Relaxed point defects in MnMoO4 (P2/c)

Each is one defect in a periodic cell, named by the atoms that it adds and removes. Nearby atoms may have rearranged, and its site needn't be the most stable one. Unless it was free, the lattice is the bulk crystal's, which may come from another functional.

One O vacancy (Mn16Mo16O63), relaxed in r2SCAN:
95
Lattice="-9.4763 -5.726 -0.0037 18.9526 0 0.0074 -0.0984 5.726 9.8852" pbc="T T T"
O -3.414 -3.464 0.272
O 1.335 -3.451 0.276
O 6.091 -3.459 0.276
O 10.622 -0.751 0.477
O 5.922 -0.71 0.483
O 15.339 -0.718 0.484
O 1.155 -0.632 0.49
Mn -4.761 -4.685 1.237
Mn -0.009 -4.68 1.227
Mn 4.744 -4.657 1.234
Mo -2.419 -1.831 1.225
Mo 2.345 -1.778 1.226
Mo 7.128 -1.798 1.231
Mn 9.342 -4.82 1.327
Mo 11.889 -1.74 1.289
O -1.216 -0.736 2.009
O 3.566 -0.699 1.969
O 8.315 -0.69 1.985
O 13.098 -0.66 2.032
O -6.169 -3.443 2.109
O -1.382 -3.478 2.184
O 8.12 -3.468 2.187
O 3.38 -3.448 2.181
O -3.453 -2.282 2.746
O 1.304 -2.249 2.725
O 10.768 -2.247 2.707
O 6.074 -2.249 2.751
O 1.108 0.723 2.936
O 10.622 0.705 2.946
O 5.861 0.697 2.953
O 15.348 0.711 2.964
Mn -4.75 -1.05 3.737
Mn -0.034 -1.043 3.711
Mn 4.714 -1.031 3.688
Mn 9.439 -1.026 3.716
Mo 2.333 1.824 3.718
Mo 7.065 1.792 3.71
Mo 11.825 1.809 3.694
Mo 16.538 1.818 3.72
O 3.545 0.704 4.421
O -1.208 0.72 4.452
O 8.278 0.704 4.459
O 13.022 0.713 4.45
O -6.14 -2.254 4.648
O 3.335 -2.223 4.612
O -1.386 -2.261 4.659
O 8.084 -2.24 4.669
O 1.277 2.292 5.227
O 6.026 2.261 5.225
O 10.772 2.286 5.2
O 15.499 2.274 5.228
O -3.623 -0.705 5.434
O 1.097 -0.655 5.412
O 5.841 -0.69 5.43
O 10.577 -0.667 5.439
Mo 2.304 -1.763 6.131
Mo -7.184 -1.786 6.181
Mo -2.409 -1.806 6.182
Mo 7.045 -1.78 6.184
Mn 4.667 1.048 6.17
Mn 14.204 0.999 6.152
Mn -0.061 1.068 6.169
Mn 9.432 1.06 6.176
O -5.957 -0.698 6.921
O -1.211 -0.698 6.92
O 3.518 -0.69 6.913
O 8.244 -0.685 6.938
O 12.866 2.272 7.008
O -1.418 2.272 7.125
O 3.323 2.264 7.14
O 8.069 2.261 7.128
O 10.775 3.456 7.648
O 1.259 3.485 7.699
O 6.027 3.472 7.713
O 15.475 3.48 7.703
O -3.649 0.706 7.897
O 1.077 0.714 7.898
O 5.823 0.71 7.904
O 10.532 0.757 7.937
Mo 11.897 1.773 8.502
Mo -2.447 1.807 8.64
Mo 7.025 1.806 8.647
Mn 9.422 4.687 8.627
Mn 14.11 4.685 8.645
Mo 2.289 1.803 8.653
Mn -0.085 4.704 8.654
Mn 4.66 4.685 8.662
O -5.958 0.686 9.432
O -1.248 0.712 9.391
O 3.477 0.683 9.408
O 8.238 0.721 9.424
O 12.631 3.386 9.586
O -1.445 3.474 9.603
O 3.294 3.468 9.599
O 8.091 3.456 9.614
